Relaxed structures from a DFT study of Nb on Ta's site at the stacking fault on (0001) in TaSi2 (P6222)

They can include metastable forms and reference structures, such as a clean host or a free molecule. Learned potentials proposed many of the starting structures, and made any amorphous part.

A guest at one site (NbSi96Ta47), relaxed in r2SCAN:
144
Lattice="9.5525 0 0 -4.7762 8.2727 0 -1.1941 2.0682 26.3505" pbc="T T T"
Si 1.135 0.656 1.039
Si 5.911 0.656 1.039
Ta -1.194 2.069 1.039
Ta 3.582 2.069 1.039
Si 1.253 3.482 1.039
Si 6.03 3.482 1.039
Si -1.254 4.792 1.039
Si 3.523 4.792 1.039
Ta -3.582 6.206 1.039
Ta 1.194 6.206 1.039
Si -1.135 7.619 1.039
Si 3.642 7.619 1.039
Si -0.001 1.31 3.226
Si 4.775 1.31 3.226
Si 2.388 2.826 3.226
Si 7.165 2.826 3.226
Ta -0.001 4.136 3.225
Ta 4.776 4.136 3.225
Si -2.389 5.446 3.226
Si 2.387 5.446 3.226
Si 0 6.962 3.226
Si 4.776 6.962 3.226
Ta -2.389 8.272 3.225
Ta 2.388 8.272 3.225
Si 3.64 0.654 5.413
Si 8.416 0.654 5.413
Ta 1.193 2.068 5.409
Ta 5.969 2.068 5.409
Si -1.254 3.482 5.413
Si 3.523 3.482 5.413
Si 1.252 4.791 5.413
Si 6.028 4.79 5.413
Ta -1.195 6.205 5.409
Ta 3.581 6.204 5.409
Si -3.642 7.618 5.413
Si 1.134 7.618 5.413
Si 1.133 0.659 7.599
Si 5.909 0.659 7.6
Ta 3.581 2.068 7.602
Ta 8.357 2.068 7.602
Si 1.253 3.476 7.6
Si 6.029 3.476 7.6
Si -1.255 4.795 7.6
Si 3.521 4.795 7.6
Ta 1.193 6.205 7.602
Ta 5.969 6.204 7.601
Si -1.135 7.613 7.6
Si 3.641 7.613 7.6
Si -0.002 1.285 9.782
Si 4.775 1.286 9.783
Si 2.386 2.848 9.784
Si 7.162 2.848 9.784
Ta -0.001 4.135 9.797
Ta 4.775 4.135 9.797
Si -2.389 5.422 9.783
Si 2.387 5.422 9.783
Si -0.002 6.985 9.784
Si 4.775 6.985 9.783
Ta -2.389 8.272 9.798
Ta 2.387 8.271 9.798
Ta 1.191 2.061 11.934
Ta 5.969 2.066 11.935
Ta -1.196 6.2 11.935
Ta 3.582 6.206 11.933
Si -1.204 3.342 11.989
Si 3.569 3.341 11.989
Si 1.206 4.926 11.989
Si 5.979 4.926 11.989
Si -3.593 7.478 11.988
Si 1.182 7.476 11.989
Si -1.183 9.065 11.989
Si 3.592 9.063 11.988
Si 2.392 1.35 14.222
Si 7.167 1.352 14.223
Si -0.003 2.78 14.223
Si 4.776 2.779 14.223
Ta -2.387 4.135 14.206
Nb 2.389 4.135 14.206
Si 0.001 5.49 14.223
Si 4.781 5.49 14.222
Si -2.389 6.918 14.223
Si 2.385 6.92 14.223
Ta -4.775 8.271 14.206
Ta 0.001 8.271 14.207
Si -1.214 3.371 16.442
Si 3.559 3.372 16.442
Si 1.221 4.902 16.442
Si 5.994 4.903 16.442
Si -3.604 7.508 16.443
Si 1.171 7.506 16.442
Si -1.168 9.041 16.442
Si 3.607 9.039 16.443
Ta 1.195 2.065 16.492
Ta 5.973 2.069 16.491
Ta -1.192 6.204 16.491
Ta 3.586 6.209 16.492
Si 2.458 2.728 18.642
Si 7.235 2.728 18.642
Ta 0 4.138 18.638
Ta 4.777 4.137 18.638
Si -2.456 5.547 18.641
Si 2.32 5.547 18.641
Si 0.07 6.864 18.642
Si 4.847 6.864 18.642
Ta -2.388 8.274 18.638
Ta 2.388 8.274 18.638
Si -4.844 9.684 18.642
Si -0.068 9.684 18.641
Si -0.055 2.722 20.826
Si 4.721 2.722 20.826
Ta -2.387 4.138 20.83
Ta 2.389 4.137 20.83
Si 0.057 5.553 20.826
Si 4.833 5.553 20.826
Si -2.443 6.858 20.826
Si 2.333 6.858 20.826
Ta -4.775 8.274 20.83
Ta 0.001 8.274 20.83
Si -2.331 9.69 20.826
Si 2.445 9.689 20.826
Ta 1.195 2.069 23.019
Ta 5.971 2.069 23.019
Si -1.193 3.379 23.016
Si 3.583 3.379 23.016
Si 1.194 4.896 23.016
Si 5.971 4.896 23.016
Ta -1.194 6.205 23.019
Ta 3.582 6.205 23.019
Si -3.581 7.515 23.016
Si 1.195 7.515 23.016
Si -1.194 9.032 23.016
Si 3.582 9.032 23.016
Si 2.447 2.725 25.203
Si 7.224 2.725 25.203
Ta 0 4.138 25.203
Ta 4.776 4.138 25.203
Si -2.447 5.55 25.203
Si 2.329 5.55 25.203
Si 0.059 6.861 25.203
Si 4.835 6.862 25.203
Ta -2.389 8.274 25.203
Ta 2.387 8.274 25.203
Si -4.835 9.686 25.203
Si -0.059 9.687 25.203

A guest at one site (NbSi96Ta47), relaxed in r2SCAN:
144
Lattice="9.5525 0 0 -4.7762 8.2727 0 -1.1941 2.0682 26.3505" pbc="T T T"
Si 1.134 0.655 1.038
Si 5.911 0.655 1.038
Ta -1.194 2.069 1.039
Ta 3.582 2.069 1.039
Si 1.253 3.482 1.038
Si 6.03 3.482 1.038
Si -1.254 4.792 1.039
Si 3.523 4.792 1.039
Ta -3.582 6.205 1.039
Ta 1.194 6.205 1.038
Si -1.135 7.618 1.038
Si 3.641 7.618 1.038
Si -0.001 1.31 3.226
Si 4.775 1.31 3.226
Si 2.388 2.826 3.226
Si 7.165 2.826 3.226
Ta 0 4.136 3.225
Ta 4.776 4.136 3.225
Si -2.389 5.446 3.225
Si 2.387 5.446 3.226
Si 0 6.962 3.226
Si 4.776 6.962 3.226
Ta -2.389 8.272 3.225
Ta 2.388 8.272 3.225
Si 3.64 0.655 5.413
Si 8.416 0.654 5.413
Ta 1.193 2.069 5.409
Ta 5.969 2.069 5.409
Si -1.253 3.482 5.413
Si 3.523 3.482 5.413
Si 1.252 4.791 5.413
Si 6.028 4.791 5.413
Ta -1.195 6.205 5.409
Ta 3.581 6.205 5.409
Si -3.642 7.619 5.414
Si 1.135 7.618 5.414
Si 1.133 0.659 7.599
Si 5.91 0.659 7.6
Ta -1.195 2.068 7.602
Ta 3.582 2.068 7.602
Si 1.254 3.477 7.599
Si 6.029 3.477 7.6
Si -1.255 4.796 7.599
Si 3.521 4.796 7.6
Ta -3.583 6.205 7.602
Ta 1.194 6.204 7.602
Si -1.134 7.613 7.599
Si 3.642 7.613 7.6
Si 0.002 1.288 9.783
Si 4.776 1.288 9.783
Si 2.384 2.847 9.784
Si 7.163 2.848 9.784
Ta -0.002 4.14 9.794
Ta 4.775 4.135 9.798
Si -2.389 5.423 9.783
Si 2.388 5.421 9.784
Si -0.001 6.985 9.784
Si 4.774 6.987 9.785
Ta -2.387 8.268 9.794
Ta 2.388 8.273 9.798
Nb 1.193 2.066 11.936
Ta 5.969 2.066 11.937
Ta -1.195 6.202 11.936
Ta 3.581 6.202 11.937
Si -1.206 3.342 11.987
Si 3.572 3.342 11.99
Si 1.205 4.927 11.989
Si 5.981 4.928 11.988
Si -3.593 7.478 11.989
Si 1.183 7.477 11.988
Si -1.183 9.063 11.987
Si 3.592 9.063 11.99
Si 2.391 1.351 14.224
Si 7.167 1.352 14.223
Si -0.002 2.783 14.225
Si 4.775 2.781 14.223
Ta -2.387 4.135 14.206
Ta 2.391 4.138 14.21
Si 0.002 5.487 14.222
Si 4.779 5.488 14.222
Si -2.389 6.919 14.222
Si 2.386 6.918 14.223
Ta 0 8.271 14.207
Ta 4.775 8.268 14.21
Si -1.216 3.37 16.442
Si 3.56 3.369 16.444
Si 1.218 4.904 16.443
Si 5.995 4.903 16.442
Si -3.604 7.506 16.443
Si 1.171 7.507 16.443
Si -1.17 9.04 16.442
Si 3.606 9.04 16.443
Ta 1.196 2.068 16.491
Ta 5.972 2.068 16.491
Ta -1.192 6.205 16.491
Ta 3.584 6.205 16.491
Si 2.458 2.727 18.641
Si 7.234 2.727 18.642
Ta 0 4.137 18.638
Ta 4.776 4.137 18.638
Si -2.456 5.547 18.641
Si 2.32 5.547 18.641
Si 0.07 6.864 18.642
Si 4.846 6.864 18.642
Ta -2.388 8.274 18.638
Ta 2.388 8.273 18.638
Si -4.844 9.683 18.641
Si -0.068 9.683 18.641
Si -0.055 2.722 20.826
Si 4.721 2.722 20.826
Ta -2.387 4.137 20.83
Ta 2.389 4.137 20.83
Si 0.057 5.553 20.826
Si 4.833 5.553 20.826
Si -2.444 6.858 20.826
Si 2.333 6.858 20.826
Ta -4.775 8.274 20.829
Ta 0.001 8.274 20.83
Si -2.331 9.689 20.826
Si 2.445 9.689 20.826
Ta 1.194 2.069 23.019
Ta 5.971 2.069 23.018
Si -1.193 3.379 23.015
Si 3.583 3.379 23.015
Si 1.194 4.895 23.015
Si 5.97 4.895 23.015
Ta -1.194 6.205 23.019
Ta 3.583 6.205 23.019
Si -3.582 7.515 23.015
Si 1.195 7.515 23.015
Si -1.194 9.032 23.015
Si 3.582 9.032 23.015
Si 2.447 2.725 25.203
Si 7.223 2.725 25.203
Ta -0.001 4.138 25.203
Ta 4.776 4.138 25.203
Si -2.447 5.55 25.203
Si 2.329 5.55 25.203
Si 0.059 6.861 25.203
Si 4.835 6.861 25.203
Ta -2.389 8.274 25.203
Ta 2.387 8.274 25.203
Si -4.835 9.686 25.203
Si -0.059 9.686 25.203

A guest at one site (NbSi96Ta47), relaxed in r2SCAN:
144
Lattice="9.5525 0 0 -4.7762 8.2727 0 -1.1941 2.0682 26.3505" pbc="T T T"
Si 1.134 0.655 1.038
Si 5.911 0.655 1.038
Ta -1.194 2.069 1.038
Ta 3.582 2.069 1.038
Si 1.253 3.482 1.038
Si 6.03 3.482 1.038
Si -1.254 4.792 1.038
Si 3.523 4.792 1.038
Ta -3.582 6.205 1.038
Ta 1.194 6.205 1.038
Si -1.135 7.618 1.038
Si 3.642 7.618 1.038
Si -0.001 1.31 3.226
Si 4.775 1.31 3.225
Si 2.388 2.826 3.226
Si 7.165 2.826 3.225
Ta 0 4.136 3.225
Ta 4.776 4.136 3.225
Si -2.389 5.446 3.226
Si 2.387 5.446 3.225
Si 0 6.962 3.226
Si 4.777 6.962 3.225
Ta -2.389 8.272 3.225
Ta 2.388 8.272 3.225
Si 3.64 0.654 5.412
Si 8.416 0.654 5.413
Ta 1.193 2.069 5.41
Ta 5.97 2.068 5.408
Si -1.254 3.482 5.413
Si 3.523 3.482 5.413
Si 1.252 4.791 5.413
Si 6.028 4.79 5.413
Ta -1.195 6.204 5.41
Ta 3.581 6.205 5.408
Si -3.642 7.619 5.413
Si 1.135 7.618 5.414
Si 1.133 0.659 7.6
Si 5.909 0.66 7.6
Ta 3.579 2.065 7.599
Ta 8.357 2.068 7.602
Si 1.253 3.478 7.6
Si 6.028 3.478 7.599
Si -1.255 4.794 7.6
Si 3.523 4.793 7.598
Ta -3.58 6.207 7.599
Ta 1.194 6.205 7.602
Si -1.135 7.613 7.6
Si 3.641 7.612 7.6
Si -0.001 1.286 9.783
Si 4.776 1.287 9.783
Si 2.385 2.847 9.784
Si 7.163 2.848 9.786
Ta -0.001 4.135 9.799
Nb 4.775 4.136 9.797
Si -2.388 5.424 9.782
Si 2.387 5.423 9.785
Si -0.002 6.985 9.785
Si 4.774 6.984 9.784
Ta -2.389 8.272 9.797
Ta 2.387 8.272 9.798
Ta 1.193 2.066 11.937
Ta 5.97 2.061 11.94
Ta -1.196 6.201 11.937
Ta 3.579 6.207 11.94
Si -1.206 3.342 11.989
Si 3.572 3.342 11.989
Si 1.205 4.927 11.989
Si 5.98 4.927 11.989
Si -3.593 7.477 11.988
Si 1.182 7.478 11.989
Si -1.184 9.065 11.988
Si 3.594 9.064 11.989
Si 2.391 1.352 14.223
Si 7.167 1.352 14.224
Si -0.001 2.782 14.223
Si 4.775 2.782 14.224
Ta -2.387 4.135 14.207
Ta 2.389 4.135 14.207
Si 0.002 5.488 14.223
Si 4.779 5.489 14.224
Si -2.39 6.919 14.223
Si 2.386 6.918 14.224
Ta -4.775 8.271 14.207
Ta 0.001 8.272 14.207
Si -1.217 3.37 16.443
Si 3.56 3.37 16.443
Si 1.219 4.904 16.443
Si 5.995 4.904 16.443
Si -3.605 7.507 16.444
Si 1.171 7.507 16.444
Si -1.169 9.04 16.443
Si 3.607 9.04 16.443
Ta 1.196 2.069 16.49
Ta 5.972 2.069 16.491
Ta -1.192 6.205 16.49
Ta 3.584 6.205 16.491
Si 2.458 2.727 18.641
Si 7.234 2.727 18.642
Ta 0 4.137 18.638
Ta 4.776 4.137 18.638
Si -2.456 5.547 18.641
Si 2.32 5.547 18.641
Si 0.069 6.864 18.641
Si 4.846 6.864 18.642
Ta -2.388 8.274 18.638
Ta 2.388 8.274 18.638
Si -4.844 9.684 18.641
Si -0.068 9.684 18.641
Si -0.055 2.722 20.825
Si 4.721 2.722 20.826
Ta -2.387 4.137 20.829
Ta 2.389 4.137 20.829
Si 0.057 5.553 20.826
Si 4.834 5.553 20.826
Si -2.444 6.858 20.826
Si 2.333 6.858 20.826
Ta -4.775 8.274 20.829
Ta 0.001 8.274 20.829
Si -2.331 9.689 20.826
Si 2.446 9.689 20.826
Ta 1.194 2.069 23.018
Ta 5.971 2.069 23.018
Si -1.194 3.379 23.015
Si 3.583 3.379 23.015
Si 1.194 4.895 23.015
Si 5.971 4.895 23.015
Ta -1.194 6.205 23.018
Ta 3.583 6.205 23.018
Si -3.582 7.515 23.015
Si 1.195 7.515 23.015
Si -1.194 9.032 23.015
Si 3.582 9.032 23.015
Si 2.447 2.725 25.203
Si 7.223 2.725 25.203
Ta -0.001 4.138 25.203
Ta 4.776 4.138 25.203
Si -2.447 5.55 25.203
Si 2.329 5.55 25.203
Si 0.059 6.861 25.203
Si 4.835 6.861 25.203
Ta -2.389 8.274 25.202
Ta 2.388 8.274 25.203
Si -4.835 9.686 25.203
Si -0.059 9.686 25.203

A guest at one site (NbSi96Ta47), relaxed in r2SCAN:
144
Lattice="9.5525 0 0 -4.7762 8.2727 0 -1.1941 2.0682 26.3505" pbc="T T T"
Si 1.136 0.656 1.039
Si 5.911 0.654 1.038
Ta -1.194 2.069 1.039
Nb 3.582 2.069 1.039
Si 1.253 3.483 1.038
Si 6.028 3.481 1.038
Si -1.254 4.791 1.039
Si 3.522 4.792 1.04
Ta -3.582 6.205 1.039
Ta 1.194 6.205 1.039
Si -1.134 7.617 1.039
Si 3.642 7.618 1.038
Si 0.001 1.31 3.225
Si 4.772 1.311 3.227
Si 2.391 2.825 3.227
Si 7.163 2.825 3.225
Ta 0 4.135 3.226
Ta 4.777 4.14 3.23
Si -2.389 5.446 3.226
Si 2.386 5.446 3.226
Si 0.001 6.963 3.226
Si 4.776 6.962 3.226
Ta -2.39 8.268 3.23
Ta 2.387 8.273 3.226
Si 3.64 0.655 5.414
Si 8.416 0.655 5.414
Ta 1.193 2.068 5.411
Ta 5.97 2.068 5.411
Si -1.254 3.481 5.414
Si 3.523 3.482 5.415
Si 1.252 4.791 5.414
Si 6.028 4.791 5.415
Ta -1.195 6.205 5.41
Ta 3.581 6.204 5.41
Si -3.642 7.618 5.415
Si 1.134 7.618 5.414
Si 1.133 0.659 7.601
Si 5.91 0.659 7.6
Ta -1.195 2.068 7.603
Ta 3.581 2.068 7.603
Si 1.253 3.477 7.601
Si 6.029 3.477 7.601
Si -1.255 4.795 7.6
Si 3.521 4.795 7.6
Ta -3.583 6.204 7.603
Ta 1.193 6.204 7.603
Si -1.135 7.613 7.6
Si 3.641 7.613 7.6
Si 0 1.286 9.784
Si 4.776 1.286 9.784
Si 2.386 2.849 9.785
Si 7.162 2.849 9.785
Ta -0.001 4.136 9.798
Ta 4.775 4.136 9.798
Si -2.388 5.422 9.784
Si 2.388 5.422 9.784
Si -0.002 6.985 9.785
Si 4.774 6.985 9.785
Ta -2.389 8.272 9.798
Ta 2.387 8.272 9.798
Ta 1.193 2.066 11.937
Ta 5.969 2.066 11.937
Ta -1.195 6.202 11.937
Ta 3.581 6.202 11.937
Si -1.205 3.341 11.989
Si 3.571 3.341 11.989
Si 1.205 4.928 11.989
Si 5.981 4.928 11.989
Si -3.593 7.477 11.989
Si 1.183 7.477 11.989
Si -1.183 9.064 11.989
Si 3.593 9.064 11.989
Si 2.391 1.352 14.223
Si 7.167 1.352 14.223
Si -0.001 2.782 14.223
Si 4.775 2.782 14.223
Ta -2.387 4.135 14.206
Ta 2.389 4.135 14.206
Si 0.003 5.488 14.223
Si 4.779 5.488 14.223
Si -2.39 6.919 14.223
Si 2.387 6.919 14.223
Ta -4.776 8.271 14.206
Ta 0.001 8.272 14.206
Si -1.217 3.37 16.443
Si 3.56 3.37 16.443
Si 1.219 4.903 16.442
Si 5.995 4.903 16.442
Si -3.605 7.507 16.443
Si 1.171 7.507 16.443
Si -1.169 9.04 16.442
Si 3.607 9.04 16.442
Ta 1.196 2.069 16.49
Ta 5.972 2.069 16.49
Ta -1.192 6.205 16.49
Ta 3.584 6.205 16.49
Si 2.458 2.727 18.641
Si 7.234 2.727 18.641
Ta 0 4.137 18.637
Ta 4.776 4.137 18.637
Si -2.456 5.547 18.641
Si 2.32 5.547 18.641
Si 0.07 6.864 18.641
Si 4.846 6.863 18.641
Ta -2.388 8.274 18.637
Ta 2.388 8.274 18.637
Si -4.844 9.684 18.641
Si -0.068 9.684 18.641
Si -0.055 2.722 20.825
Si 4.721 2.722 20.825
Ta -2.387 4.137 20.828
Ta 2.389 4.137 20.828
Si 0.058 5.553 20.825
Si 4.834 5.553 20.825
Si -2.443 6.858 20.825
Si 2.332 6.858 20.825
Ta -4.775 8.274 20.828
Ta 0.001 8.274 20.828
Si -2.33 9.689 20.825
Si 2.445 9.689 20.825
Ta 1.194 2.069 23.017
Ta 5.97 2.069 23.018
Si -1.194 3.379 23.014
Si 3.582 3.379 23.014
Si 1.195 4.895 23.014
Si 5.971 4.895 23.014
Ta -1.193 6.205 23.018
Ta 3.583 6.205 23.017
Si -3.582 7.515 23.015
Si 1.195 7.515 23.015
Si -1.194 9.032 23.015
Si 3.583 9.031 23.015
Si 2.448 2.728 25.202
Si 7.223 2.725 25.203
Ta -0.005 4.139 25.199
Ta 4.78 4.136 25.198
Si -2.447 5.55 25.203
Si 2.329 5.547 25.202
Si 0.06 6.862 25.203
Si 4.834 6.86 25.204
Ta -2.389 8.275 25.202
Ta 2.388 8.273 25.202
Si -4.834 9.687 25.204
Si -0.06 9.685 25.203

A guest at one site (NbSi96Ta47), relaxed in r2SCAN:
144
Lattice="9.5525 0 0 -4.7762 8.2727 0 -1.1941 2.0682 26.3505" pbc="T T T"
Si 1.135 0.655 1.039
Si 5.91 0.658 1.04
Ta -1.19 2.07 1.043
Ta 3.578 2.068 1.043
Si 1.253 3.482 1.039
Si 6.03 3.479 1.039
Si -1.255 4.792 1.039
Si 3.524 4.79 1.038
Ta -3.583 6.205 1.039
Ta 1.195 6.206 1.039
Si -1.134 7.618 1.039
Si 3.64 7.62 1.038
Si -0.001 1.31 3.227
Si 4.776 1.31 3.227
Si 2.388 2.826 3.227
Si 7.164 2.826 3.227
Ta -0.001 4.136 3.226
Ta 4.776 4.136 3.227
Si -2.389 5.446 3.226
Si 2.388 5.446 3.226
Si 0 6.962 3.226
Si 4.776 6.962 3.226
Ta -2.388 8.272 3.226
Ta 2.388 8.272 3.227
Si 3.64 0.654 5.414
Si 8.416 0.655 5.414
Ta 1.193 2.068 5.411
Ta 5.969 2.068 5.411
Si -1.254 3.482 5.414
Si 3.523 3.482 5.414
Si 1.252 4.791 5.414
Si 6.028 4.791 5.414
Ta -1.195 6.205 5.41
Ta 3.581 6.205 5.41
Si -3.642 7.618 5.414
Si 1.134 7.618 5.414
Si 1.133 0.659 7.6
Si 5.909 0.659 7.6
Ta -1.195 2.068 7.603
Ta 3.581 2.068 7.603
Si 1.253 3.477 7.601
Si 6.029 3.477 7.601
Si -1.255 4.795 7.6
Si 3.521 4.795 7.6
Ta -3.583 6.204 7.603
Ta 1.193 6.204 7.603
Si -1.135 7.613 7.601
Si 3.641 7.613 7.601
Si 0 1.286 9.783
Si 4.776 1.286 9.783
Si 2.386 2.849 9.785
Si 7.162 2.849 9.785
Ta -0.001 4.136 9.798
Ta 4.775 4.136 9.798
Si -2.389 5.422 9.783
Si 2.388 5.422 9.783
Si -0.002 6.985 9.785
Si 4.774 6.985 9.785
Ta -2.389 8.272 9.798
Ta 2.387 8.272 9.798
Ta 1.193 2.066 11.936
Ta 5.969 2.066 11.936
Ta -1.195 6.202 11.936
Ta 3.581 6.202 11.936
Si -1.205 3.341 11.989
Si 3.571 3.341 11.989
Si 1.205 4.928 11.989
Si 5.981 4.928 11.989
Si -3.593 7.477 11.989
Si 1.183 7.477 11.989
Si -1.183 9.064 11.989
Si 3.593 9.064 11.989
Si 2.391 1.352 14.222
Si 7.167 1.352 14.223
Si -0.002 2.782 14.223
Si 4.775 2.782 14.223
Ta -2.387 4.135 14.206
Ta 2.389 4.135 14.206
Si 0.003 5.488 14.222
Si 4.779 5.488 14.222
Si -2.39 6.919 14.223
Si 2.387 6.919 14.223
Ta -4.776 8.272 14.206
Ta 0.001 8.272 14.206
Si -1.217 3.37 16.443
Si 3.559 3.37 16.443
Si 1.219 4.903 16.442
Si 5.995 4.903 16.442
Si -3.605 7.507 16.443
Si 1.171 7.507 16.443
Si -1.169 9.04 16.442
Si 3.607 9.04 16.442
Ta 1.196 2.069 16.49
Ta 5.972 2.068 16.489
Ta -1.192 6.205 16.49
Ta 3.584 6.205 16.49
Si 2.458 2.727 18.641
Si 7.234 2.727 18.64
Ta 0 4.137 18.637
Ta 4.776 4.137 18.637
Si -2.456 5.548 18.641
Si 2.32 5.547 18.64
Si 0.069 6.864 18.641
Si 4.846 6.863 18.641
Ta -2.388 8.274 18.637
Ta 2.388 8.274 18.637
Si -4.844 9.684 18.641
Si -0.068 9.684 18.641
Si -0.055 2.722 20.825
Si 4.721 2.722 20.824
Ta -2.387 4.137 20.828
Ta 2.389 4.137 20.828
Si 0.057 5.553 20.825
Si 4.834 5.553 20.824
Si -2.444 6.858 20.825
Si 2.332 6.858 20.824
Ta -4.775 8.273 20.829
Ta 0.001 8.274 20.829
Si -2.33 9.689 20.825
Si 2.446 9.689 20.824
Ta 1.195 2.069 23.018
Ta 5.972 2.065 23.014
Si -1.195 3.379 23.016
Si 3.586 3.38 23.014
Si 1.196 4.895 23.016
Si 5.968 4.894 23.014
Ta -1.194 6.204 23.018
Ta 3.582 6.209 23.014
Si -3.58 7.515 23.015
Si 1.195 7.515 23.015
Si -1.195 9.032 23.015
Si 3.582 9.032 23.015
Si 2.447 2.724 25.204
Si 7.222 2.726 25.203
Ta -0.001 4.138 25.203
Nb 4.776 4.138 25.203
Si 2.331 5.549 25.203
Si -2.446 5.551 25.204
Si 0.059 6.861 25.203
Si 4.836 6.862 25.202
Ta -2.389 8.274 25.203
Ta 2.387 8.274 25.203
Si -4.835 9.686 25.203
Si -0.059 9.685 25.202
